Relaxed structures from a DFT study of these cases:
- HfCl4 adsorbed on a full inhibitor layer of pivalic acid (bound by tBuCOOH → C5H9O2* + ½ H2; 3.4 per nm²) on bare Cu(111)
- the reaction [C5H9O2]* + HfCl4 → Cl* + [C5H9O2]HfCl3* at a full inhibitor layer of pivalic acid (bound by tBuCOOH → C5H9O2* + ½ H2; 3.4 per nm²) on bare Cu(111)
- the reaction HfCl4 → HfCl3* + Cl* at a full inhibitor layer of pivalic acid (bound by tBuCOOH → C5H9O2* + ½ H2; 3.4 per nm²) on bare Cu(111)
- HfCl4 adsorbed on a full inhibitor layer of pivalic acid (bound by tBuCOOH → C5H9O2* + ½ H2; 3.4 per nm²), less one molecule per cell, on bare Cu(111)
- the reaction HfCl4 → HfCl3* + Cl* at a full inhibitor layer of pivalic acid (bound by tBuCOOH → C5H9O2* + ½ H2; 3.4 per nm²), less one molecule per cell, on bare Cu(111)

They can include metastable forms and reference structures, such as a clean host or a free molecule. Learned potentials proposed many of the starting structures, and made any amorphous part.

A slab (C25Cl4Cu108H45HfO10), relaxed in r2SCAN+rVV10 with the first 54 atoms held:
193
Lattice="13.0813 0 0 -6.5407 11.3288 0 0 0 30" pbc="T T F"
Cu 2.907 0 6
Cu 7.267 0 6
Cu 11.628 0 6
Cu 0.727 1.259 6
Cu 5.087 1.259 6
Cu 9.448 1.259 6
Cu -1.454 2.518 6
Cu 2.907 2.518 6
Cu 7.267 2.518 6
Cu 0.727 3.776 6
Cu 5.087 3.776 6
Cu 9.448 3.776 6
Cu -1.454 5.035 6
Cu 2.907 5.035 6
Cu 7.267 5.035 6
Cu -3.634 6.294 6
Cu 0.727 6.294 6
Cu 5.087 6.294 6
Cu -1.454 7.553 6
Cu 2.907 7.553 6
Cu 7.267 7.553 6
Cu -3.634 8.811 6
Cu 0.727 8.811 6
Cu 5.087 8.811 6
Cu -5.814 10.07 6
Cu -1.453 10.07 6
Cu 2.907 10.07 6
Cu 1.454 0 8.056
Cu 5.814 0 8.056
Cu 10.174 0 8.056
Cu -0.727 1.259 8.056
Cu 3.634 1.259 8.056
Cu 7.994 1.259 8.056
Cu 1.454 2.518 8.056
Cu 5.814 2.518 8.056
Cu 10.174 2.518 8.056
Cu -0.727 3.776 8.056
Cu 3.634 3.776 8.056
Cu 7.994 3.776 8.056
Cu -2.907 5.035 8.056
Cu 1.454 5.035 8.056
Cu 5.814 5.035 8.056
Cu -0.727 6.294 8.056
Cu 3.634 6.294 8.056
Cu 7.994 6.294 8.056
Cu -2.907 7.553 8.056
Cu 1.454 7.553 8.056
Cu 5.814 7.553 8.056
Cu -5.087 8.811 8.056
Cu -0.727 8.811 8.056
Cu 3.634 8.811 8.056
Cu -2.907 10.07 8.056
Cu 1.454 10.07 8.056
Cu 5.814 10.07 8.056
Cu 13.077 0.001 10.097
Cu 2.165 1.251 10.111
Cu 6.537 1.256 10.098
Cu 10.907 1.276 10.12
Cu 4.338 2.518 10.139
Cu 8.692 2.501 10.113
Cu 2.165 3.734 10.136
Cu 6.525 3.744 10.132
Cu 10.899 3.748 10.092
Cu -0.001 4.999 10.086
Cu 4.387 5.01 10.145
Cu 8.711 5.02 10.074
Cu -2.188 6.286 10.066
Cu 2.178 6.264 10.078
Cu 6.523 6.293 10.132
Cu -0.004 7.545 10.099
Cu 4.354 7.52 10.083
Cu 8.688 7.539 10.113
Cu -2.176 8.816 10.113
Cu 2.15 8.795 10.108
Cu 6.537 8.782 10.093
Cu -0.019 10.036 10.132
Cu -4.37 10.054 10.078
Cu 4.348 10.06 10.06
Cu -2.17 11.303 10.108
Cu 2.171 11.314 10.073
Cu -0.011 2.502 10.166
Cu 5.046 8.84 12.039
Cu 5.099 1.213 12.085
Cu 9.444 1.21 12.106
Cu 9.42 3.777 12.087
Cu 2.898 5.025 12.088
Cu 7.299 5.036 12.083
Cu -1.495 5.056 12.056
Cu 0.722 6.268 12.081
Cu 9.449 6.28 12.105
Cu -1.478 7.517 12.099
Cu 2.895 7.523 12.087
Cu -3.626 8.792 12.109
Cu 7.265 10.04 12.083
Cu 2.897 10.055 12.104
Cu -3.631 11.263 12.071
Cu 0.75 11.296 12.075
Cu 5.046 11.298 12.098
Cu 0.679 1.198 12.175
Cu 2.904 2.469 12.203
Cu 7.288 2.454 12.221
Cu 0.723 3.783 12.186
Cu 5.098 3.752 12.233
Cu 5.08 6.29 12.195
Cu 7.292 7.548 12.244
Cu 0.732 8.748 12.213
Cu 11.567 2.513 12.253
Cu -1.456 10.041 12.283
O 0.816 1.102 14.121
O 2.864 2.019 14.115
O -1.582 3.244 14.131
O 0.48 4.123 14.112
O 4.906 6.87 14.079
O 7.217 2.504 14.19
O 5.427 3.851 14.175
O 6.868 7.948 14.153
O 0.644 8.736 14.179
O -1.055 10.196 14.246
C 5.728 7.658 14.629
C 1.9 1.433 14.685
C 6.434 3.338 14.737
C -0.643 3.917 14.654
H 4.404 9.967 14.662
C -0.093 9.573 14.78
H -2.515 5.756 14.937
H -0.948 6.595 14.964
H 6.086 10.274 15.105
H 8.686 4.557 15.196
H 7.409 5.782 15.211
H -4.842 10.254 15.443
H -3.128 10.7 15.384
H 7.998 0.277 15.477
C -1.627 5.959 15.541
C 5.143 9.864 15.467
H 3.184 7.974 15.595
H 2.38 10.095 15.58
C 7.863 4.971 15.783
C 5.286 8.394 15.892
C -0.928 4.652 15.967
H 1.043 5.575 16.049
C -4.051 10.805 15.956
C 2.099 0.958 16.12
C 6.839 3.87 16.115
C 1.62 10.7 16.069
H 4.112 1.755 16.201
H 5.128 5.186 16.228
C 0.312 9.905 16.22
H 5.584 0.32 16.341
H 10.297 3.602 16.346
H 4.795 10.46 16.315
H -0.028 0.61 16.409
H 8.36 2.353 16.435
H -1.942 6.511 16.431
C 3.938 7.881 16.378
H 1.221 7.945 16.504
H 7.331 8.551 16.617
C 0.372 5.001 16.688
H 8.273 5.387 16.707
H 3.985 6.832 16.67
C 3.205 1.752 16.801
C 0.81 1.065 16.929
H 2.896 2.791 16.935
C -1.86 3.841 16.865
C 5.652 4.469 16.857
H -3.906 10.357 16.943
C -0.729 10.757 16.921
C 7.514 2.795 16.96
H 0.905 4.107 17.014
C 6.348 8.264 16.987
C 0.545 8.623 17.018
H 0.567 2.108 17.126
H -1.656 10.204 17.07
H 1.986 10.999 17.055
H 6.815 1.998 17.216
H -1.398 2.904 17.18
H 4.942 3.697 17.152
H -0.399 8.104 17.192
H 3.615 8.464 17.243
H 6.399 7.238 17.356
H 0.133 5.612 17.564
H 3.428 1.326 17.783
H -2.101 4.42 17.761
H 6.001 4.968 17.765
H 6.086 8.915 17.825
H 0.942 0.568 17.894
H 7.876 3.241 17.89
H -0.352 11.061 17.902
H 0.973 8.873 17.993
Cl 2.981 5.64 19.184
Cl 0.316 3.071 20.027
Cl -0.529 6.756 20.156
Hf 1.127 5.18 20.47
Cl 1.767 5.246 22.677

A slab (C25Cl4Cu108H45HfO10), relaxed in r2SCAN+rVV10 with the first 54 atoms held:
193
Lattice="13.0813 0 0 -6.5407 11.3288 0 0 0 30" pbc="T T F"
Cu 2.907 0 6
Cu 7.267 0 6
Cu 11.628 0 6
Cu 0.727 1.259 6
Cu 5.087 1.259 6
Cu 9.448 1.259 6
Cu -1.454 2.518 6
Cu 2.907 2.518 6
Cu 7.267 2.518 6
Cu 0.727 3.776 6
Cu 5.087 3.776 6
Cu 9.448 3.776 6
Cu -1.454 5.035 6
Cu 2.907 5.035 6
Cu 7.267 5.035 6
Cu -3.634 6.294 6
Cu 0.727 6.294 6
Cu 5.087 6.294 6
Cu -1.454 7.553 6
Cu 2.907 7.553 6
Cu 7.267 7.553 6
Cu -3.634 8.811 6
Cu 0.727 8.811 6
Cu 5.087 8.811 6
Cu -5.814 10.07 6
Cu -1.453 10.07 6
Cu 2.907 10.07 6
Cu 1.454 0 8.056
Cu 5.814 0 8.056
Cu 10.174 0 8.056
Cu -0.727 1.259 8.056
Cu 3.634 1.259 8.056
Cu 7.994 1.259 8.056
Cu 1.454 2.518 8.056
Cu 5.814 2.518 8.056
Cu 10.174 2.518 8.056
Cu -0.727 3.776 8.056
Cu 3.634 3.776 8.056
Cu 7.994 3.776 8.056
Cu -2.907 5.035 8.056
Cu 1.454 5.035 8.056
Cu 5.814 5.035 8.056
Cu -0.727 6.294 8.056
Cu 3.634 6.294 8.056
Cu 7.994 6.294 8.056
Cu -2.907 7.553 8.056
Cu 1.454 7.553 8.056
Cu 5.814 7.553 8.056
Cu -5.087 8.811 8.056
Cu -0.727 8.811 8.056
Cu 3.634 8.811 8.056
Cu -2.907 10.07 8.056
Cu 1.454 10.07 8.056
Cu 5.814 10.07 8.056
Cu 2.156 1.238 10.106
Cu 6.538 1.244 10.087
Cu 10.905 1.272 10.112
Cu -0.011 2.504 10.147
Cu 4.345 2.508 10.119
Cu 8.693 2.494 10.099
Cu 2.165 3.734 10.121
Cu 6.525 3.739 10.125
Cu 10.89 3.753 10.087
Cu -0.014 4.996 10.097
Cu 4.388 5.008 10.145
Cu 8.707 5.02 10.069
Cu -2.188 6.27 10.082
Cu 2.174 6.261 10.072
Cu 6.518 6.295 10.128
Cu -0.007 7.542 10.098
Cu 4.352 7.513 10.084
Cu 8.687 7.54 10.107
Cu -2.179 8.808 10.112
Cu 2.146 8.789 10.106
Cu 6.535 8.781 10.087
Cu -0.026 10.031 10.126
Cu -4.364 10.066 10.101
Cu 4.344 10.052 10.056
Cu -2.187 11.297 10.121
Cu 2.17 11.305 10.071
Cu 6.527 11.322 10.09
Cu 5.038 8.829 12.038
Cu 5.125 1.212 12.067
Cu 9.444 1.204 12.101
Cu 2.9 2.479 12.145
Cu 9.387 3.773 12.073
Cu -1.513 5.037 12.105
Cu 2.901 5.019 12.084
Cu 7.278 5.034 12.07
Cu 0.718 6.261 12.076
Cu 9.428 6.283 12.103
Cu -1.486 7.505 12.101
Cu 2.89 7.512 12.084
Cu -3.632 8.796 12.107
Cu 2.891 10.041 12.106
Cu 7.246 10.041 12.079
Cu -3.652 11.283 12.145
Cu 0.753 11.281 12.072
Cu 5.026 11.289 12.098
Cu 0.621 1.205 12.158
Cu 7.288 2.443 12.194
Cu 11.556 2.514 12.21
Cu 5.088 3.734 12.233
Cu 0.753 3.768 12.178
Cu 5.076 6.281 12.21
Cu 7.281 7.551 12.234
Cu 0.723 8.737 12.213
Cu -1.457 10.031 12.271
O 2.909 1.316 13.843
O -1.567 3.656 13.942
O 4.951 6.81 14.123
O 6.864 7.973 14.147
O 0.703 1.143 14.156
O 7.28 2.487 14.168
O 5.412 3.726 14.191
O 0.619 4.074 14.158
O 0.643 8.78 14.184
O -1.036 10.264 14.231
C 1.873 1.18 14.596
C -0.557 4.104 14.594
C 5.745 7.641 14.645
C 6.471 3.288 14.722
H 4.479 9.977 14.681
C -0.07 9.65 14.768
H -2.464 5.934 14.939
H -0.897 6.775 14.939
H 7.39 5.75 15.011
H 8.72 4.586 15.082
H 6.15 10.248 15.172
H 8.099 0.338 15.343
C -1.561 6.129 15.522
C 5.191 9.851 15.505
H 2.43 10.128 15.467
H -3.067 10.611 15.531
C 7.88 5.006 15.641
H 3.2 7.971 15.591
H -4.768 10.144 15.666
H 4.13 1.774 15.899
C -0.852 4.816 15.913
C 5.303 8.373 15.912
H 1.112 5.736 16.047
C 1.709 10.777 15.96
C 2.14 0.925 16.066
C 6.908 3.887 16.061
C -3.984 10.77 16.099
H 10.384 3.72 16.225
H 5.157 5.159 16.188
C 0.38 10.033 16.183
H 5.723 0.501 16.271
H 4.829 10.442 16.349
H 8.486 2.432 16.389
H -1.85 6.666 16.429
C 3.944 7.874 16.384
C 3.261 1.842 16.549
H 2.925 2.883 16.547
H 8.274 5.512 16.527
H 1.237 8.062 16.532
H 0.069 0.511 16.591
C 0.437 5.139 16.662
H 3.978 6.826 16.682
H 7.348 8.468 16.653
C -1.793 3.969 16.774
C 5.719 4.466 16.813
C 0.894 1.143 16.913
H 0.57 2.181 16.85
C 7.654 2.88 16.93
C -0.608 10.952 16.877
H 2.119 11.094 16.923
H 0.967 4.232 16.954
C 6.353 8.212 17.015
C 0.594 8.78 17.032
H -1.32 3.038 17.089
H 5.041 3.674 17.133
H -1.549 10.442 17.078
H -3.83 10.456 17.134
H -0.36 8.296 17.248
H 3.616 8.464 17.243
H 6.994 2.082 17.267
H 6.373 7.187 17.387
H 3.552 1.573 17.568
H 0.202 5.701 17.569
H -2.07 4.53 17.67
H 6.083 5 17.696
H 8.047 3.389 17.815
H -0.19 11.275 17.835
H 6.106 8.869 17.853
H 1.122 0.92 17.958
H 1.052 9.06 17.984
Cl 3.053 5.284 19.098
Cl 5.371 2.394 19.977
Cl 6.584 5.983 20.355
Hf 4.765 4.566 20.457
Cl 3.984 4.604 22.618

A slab (C25Cu108H45O10), relaxed in r2SCAN+rVV10 with the first 54 atoms held:
188
Lattice="13.0813 0 0 -6.5407 11.3288 0 0 0 25" pbc="T T F"
Cu 2.907 0 6
Cu 7.267 0 6
Cu 11.628 0 6
Cu 0.727 1.259 6
Cu 5.087 1.259 6
Cu 9.448 1.259 6
Cu -1.454 2.518 6
Cu 2.907 2.518 6
Cu 7.267 2.518 6
Cu 0.727 3.776 6
Cu 5.087 3.776 6
Cu 9.448 3.776 6
Cu -1.454 5.035 6
Cu 2.907 5.035 6
Cu 7.267 5.035 6
Cu -3.634 6.294 6
Cu 0.727 6.294 6
Cu 5.087 6.294 6
Cu -1.454 7.553 6
Cu 2.907 7.553 6
Cu 7.267 7.553 6
Cu -3.634 8.811 6
Cu 0.727 8.811 6
Cu 5.087 8.811 6
Cu -5.814 10.07 6
Cu -1.453 10.07 6
Cu 2.907 10.07 6
Cu 1.454 0 8.056
Cu 5.814 0 8.056
Cu 10.174 0 8.056
Cu -0.727 1.259 8.056
Cu 3.634 1.259 8.056
Cu 7.994 1.259 8.056
Cu 1.454 2.518 8.056
Cu 5.814 2.518 8.056
Cu 10.174 2.518 8.056
Cu -0.727 3.776 8.056
Cu 3.634 3.776 8.056
Cu 7.994 3.776 8.056
Cu -2.907 5.035 8.056
Cu 1.454 5.035 8.056
Cu 5.814 5.035 8.056
Cu -0.727 6.294 8.056
Cu 3.634 6.294 8.056
Cu 7.994 6.294 8.056
Cu -2.907 7.553 8.056
Cu 1.454 7.553 8.056
Cu 5.814 7.553 8.056
Cu -5.087 8.811 8.056
Cu -0.727 8.811 8.056
Cu 3.634 8.811 8.056
Cu -2.907 10.07 8.056
Cu 1.454 10.07 8.056
Cu 5.814 10.07 8.056
Cu -0.002 0.005 10.1
Cu 2.166 1.254 10.113
Cu 6.536 1.256 10.096
Cu 10.909 1.279 10.12
Cu 4.34 2.52 10.136
Cu 8.693 2.502 10.11
Cu 2.166 3.738 10.131
Cu 6.527 3.745 10.128
Cu 10.898 3.75 10.091
Cu -0.002 5.001 10.086
Cu 4.388 5.014 10.144
Cu 8.712 5.022 10.075
Cu -2.188 6.286 10.068
Cu 2.178 6.267 10.077
Cu 6.523 6.296 10.131
Cu -0.003 7.547 10.1
Cu 4.355 7.523 10.083
Cu 8.689 7.541 10.113
Cu -2.175 8.817 10.113
Cu 2.152 8.797 10.106
Cu 6.538 8.785 10.092
Cu -0.018 10.037 10.129
Cu -4.369 10.056 10.077
Cu 4.35 10.063 10.059
Cu -2.17 11.304 10.108
Cu 2.172 11.316 10.072
Cu -0.009 2.504 10.165
Cu 5.047 8.841 12.038
Cu 5.094 1.213 12.085
Cu 9.446 1.212 12.105
Cu 9.414 3.776 12.089
Cu 2.9 5.03 12.085
Cu 7.296 5.037 12.08
Cu -1.5 5.054 12.06
Cu 0.721 6.269 12.082
Cu 9.446 6.281 12.107
Cu -1.479 7.516 12.1
Cu 2.895 7.525 12.085
Cu -3.625 8.794 12.109
Cu 7.266 10.043 12.084
Cu 2.899 10.057 12.099
Cu -3.631 11.265 12.072
Cu 0.749 11.293 12.073
Cu 5.048 11.301 12.1
Cu 0.681 1.201 12.184
Cu 7.286 2.449 12.211
Cu 2.905 2.477 12.198
Cu 0.724 3.784 12.176
Cu 5.099 3.755 12.225
Cu 5.079 6.297 12.202
Cu 7.292 7.551 12.241
Cu 0.735 8.747 12.21
Cu 11.568 2.515 12.25
Cu -1.453 10.038 12.28
O 0.821 1.136 14.136
O 2.848 2.097 14.121
O -1.577 3.316 14.106
O 0.499 4.157 14.1
O 4.908 6.897 14.087
O 7.207 2.472 14.182
O 5.448 3.86 14.161
O 6.893 7.931 14.159
O 0.673 8.742 14.177
O -1.028 10.199 14.238
C -0.628 3.971 14.638
C 5.75 7.662 14.639
C 1.901 1.488 14.693
C 6.449 3.334 14.721
H 4.421 9.952 14.665
C -0.062 9.584 14.774
H -2.51 5.801 14.958
H -0.945 6.641 14.964
H 8.745 4.496 15.131
H 7.492 5.748 15.091
H 6.105 10.283 15.082
H -3.091 10.77 15.347
H 8.048 0.281 15.432
H -4.8 10.307 15.415
C -1.613 6.001 15.549
C 5.17 9.869 15.461
H 2.416 10.093 15.569
C 7.93 4.953 15.698
H 3.233 7.941 15.66
C 5.333 8.405 15.907
C -4.01 10.857 15.93
C -0.904 4.694 15.958
H 1.044 5.651 16.04
C 1.661 10.716 16.043
C 2.128 1.003 16.122
C 6.884 3.888 16.079
H 4.138 1.81 16.174
H 5.219 5.259 16.175
C 0.347 9.934 16.208
H 5.638 0.364 16.306
H 10.338 3.61 16.336
H 4.827 10.475 16.303
H 0.009 0.638 16.442
H 8.374 2.346 16.424
H -1.914 6.548 16.446
C 3.998 7.895 16.436
H 1.247 7.976 16.519
H 8.349 5.404 16.602
H 7.391 8.605 16.577
C 0.401 5.039 16.672
C 3.241 1.799 16.79
C 5.72 4.535 16.815
H 4.063 6.863 16.782
H 2.93 2.836 16.935
C 7.546 2.823 16.946
C -1.823 3.866 16.854
H 0.958 4.141 16.941
H -3.85 10.393 16.907
C -0.687 10.806 16.896
C 0.855 1.085 16.958
C 6.423 8.304 16.975
C 0.574 8.663 17.024
H -1.619 10.264 17.05
H 2.028 11.031 17.024
H 4.986 3.79 17.12
H 0.61 2.123 17.185
H 6.832 2.051 17.236
H -1.344 2.937 17.166
H -0.371 8.148 17.204
H 3.679 8.517 17.276
H 6.505 7.283 17.351
H 0.182 5.591 17.589
H -2.074 4.439 17.75
H 6.087 5.036 17.714
H 3.482 1.369 17.765
H 6.172 8.957 17.814
H 1.006 0.564 17.906
H 7.932 3.288 17.857
H -0.308 11.117 17.874
H 1.005 8.925 17.994

A slab (C25Cl4Cu108H45HfO10), relaxed in r2SCAN+rVV10 with the first 54 atoms held:
193
Lattice="13.0813 0 0 -6.5407 11.3288 0 0 0 30" pbc="T T F"
Cu 2.907 0 6
Cu 7.267 0 6
Cu 11.628 0 6
Cu 0.727 1.259 6
Cu 5.087 1.259 6
Cu 9.448 1.259 6
Cu -1.454 2.518 6
Cu 2.907 2.518 6
Cu 7.267 2.518 6
Cu 0.727 3.776 6
Cu 5.087 3.776 6
Cu 9.448 3.776 6
Cu -1.454 5.035 6
Cu 2.907 5.035 6
Cu 7.267 5.035 6
Cu -3.634 6.294 6
Cu 0.727 6.294 6
Cu 5.087 6.294 6
Cu -1.454 7.553 6
Cu 2.907 7.553 6
Cu 7.267 7.553 6
Cu -3.634 8.811 6
Cu 0.727 8.811 6
Cu 5.087 8.811 6
Cu -5.814 10.07 6
Cu -1.453 10.07 6
Cu 2.907 10.07 6
Cu 1.454 0 8.056
Cu 5.814 0 8.056
Cu 10.174 0 8.056
Cu -0.727 1.259 8.056
Cu 3.634 1.259 8.056
Cu 7.994 1.259 8.056
Cu 1.454 2.518 8.056
Cu 5.814 2.518 8.056
Cu 10.174 2.518 8.056
Cu -0.727 3.776 8.056
Cu 3.634 3.776 8.056
Cu 7.994 3.776 8.056
Cu -2.907 5.035 8.056
Cu 1.454 5.035 8.056
Cu 5.814 5.035 8.056
Cu -0.727 6.294 8.056
Cu 3.634 6.294 8.056
Cu 7.994 6.294 8.056
Cu -2.907 7.553 8.056
Cu 1.454 7.553 8.056
Cu 5.814 7.553 8.056
Cu -5.087 8.811 8.056
Cu -0.727 8.811 8.056
Cu 3.634 8.811 8.056
Cu -2.907 10.07 8.056
Cu 1.454 10.07 8.056
Cu 5.814 10.07 8.056
Cu 6.523 1.258 10.047
Cu 2.199 1.229 10.132
Cu 10.904 1.256 10.097
Cu -0.026 2.492 10.092
Cu 4.324 2.506 10.087
Cu 8.724 2.524 10.09
Cu 2.174 3.758 10.109
Cu 6.532 3.789 10.078
Cu -0.038 4.997 10.1
Cu 4.351 5.036 10.083
Cu 8.706 5.001 10.14
Cu -2.194 6.25 10.114
Cu 2.174 6.271 10.068
Cu -0.013 7.543 10.099
Cu 8.677 7.529 10.127
Cu 4.367 7.55 10.108
Cu -2.189 8.794 10.103
Cu 2.164 8.772 10.109
Cu 6.536 8.77 10.132
Cu -0.006 10.035 10.089
Cu 4.363 10.046 10.075
Cu -4.359 10.055 10.104
Cu -2.19 11.29 10.121
Cu 2.166 11.314 10.056
Cu 6.543 11.309 10.082
Cu 10.888 3.758 10.22
Cu 6.545 6.284 10.196
Cu 7.255 0.042 12.013
Cu 0.701 6.253 12.036
Cu 2.886 10.075 12.039
Cu 0.742 1.238 12.118
Cu 9.441 1.225 12.062
Cu 5.069 1.272 12.052
Cu 7.242 2.499 12.051
Cu 0.712 3.724 12.118
Cu 5.072 3.742 12.051
Cu 2.854 4.978 12.1
Cu 5.094 6.271 12.138
Cu 9.415 6.286 12.114
Cu -1.481 7.514 12.109
Cu 2.892 7.542 12.115
Cu -3.649 8.756 12.111
Cu 5.069 8.855 12.145
Cu -1.441 9.972 12.15
Cu -5.802 10.072 12.085
Cu 5.094 11.325 12.077
Cu 2.875 2.49 12.241
Cu 11.65 2.46 12.24
Cu 9.433 3.725 12.25
Cu 7.243 4.998 12.211
Cu 0.736 8.711 12.188
Cu -3.63 11.286 12.217
Cu -1.454 5.023 12.282
Cu 7.239 7.575 12.413
O -0.433 10.779 13.734
Cl 3.59 6.2 13.924
O 7.115 4.527 14.124
O 1.128 9.237 14.142
O 4.977 9.186 14.072
H 9.019 0.997 14.154
O 9.164 3.625 14.208
O -3.207 10.919 14.154
O -1.278 5.449 14.299
O 6.646 7.748 14.44
C 0.571 10.332 14.403
Cl 3.617 2.808 14.553
H 6.933 1.805 14.697
Cl 11.907 1.927 14.666
O 0.635 4.422 14.742
C 8.133 4.109 14.754
C 5.717 8.499 14.846
H 3.15 10.784 14.753
Hf 1.198 2.484 14.898
C 9.081 0.32 15.019
C -0.308 5.269 15.046
O 1.541 0.484 15.095
C -3.927 11.094 15.149
H -3.121 8.63 15.174
H -0.372 7.965 15.349
C 1.134 11.251 15.476
C 6.827 1.18 15.59
H -4.82 8.708 15.603
H 5.77 0.969 15.7
H 8.102 6.486 15.721
H 9.58 0.886 15.804
H -3.344 5.809 15.779
H 1.809 6.795 15.848
H 3.277 8.399 15.806
H -1.873 7.287 15.989
C -3.815 8.881 15.977
H -1.491 10.267 15.961
C -0.813 7.406 16.175
H 6.108 10.718 16.207
C 8.174 4.382 16.256
H 6.105 5.03 16.291
C 8.758 5.805 16.26
C -0.147 6.051 16.345
C 5.368 8.657 16.343
H 4.369 10.581 16.27
H 7.159 1.752 16.449
C -3.601 10.329 16.419
H 10.083 3.38 16.507
H 4.023 6.957 16.516
C 3.982 8.046 16.557
C 1.329 6.254 16.66
H 1.759 9.561 16.692
C 5.289 10.158 16.654
H 1.861 5.318 16.82
H -3.636 8.22 16.824
C -2.141 10.514 16.797
C 1.25 10.514 16.817
H 6.332 3.414 16.936
C 6.778 4.405 16.878
C 9.127 3.468 17.022
H 6.429 6.911 17.049
H 4.594 0.206 17.128
H -0.682 7.982 17.092
H 8.726 2.467 17.165
Cl 1.439 2.69 17.252
H -1.929 5.275 17.324
H 8.862 6.151 17.291
C 6.314 7.957 17.308
H 0.276 10.331 17.264
H 7.295 8.414 17.355
H -5.506 10.707 17.435
C -0.854 5.296 17.483
H 3.621 8.332 17.548
H 1.832 11.127 17.509
H -0.493 4.278 17.597
H 1.414 6.857 17.567
H -1.915 9.844 17.629
C -4.442 10.694 17.635
H 5.308 10.306 17.736
H 6.84 4.803 17.894
H 2.38 0.343 18.019
H 9.304 3.89 18.015
H 5.878 8.01 18.309
H -0.657 5.832 18.414
H -4.251 9.957 18.419
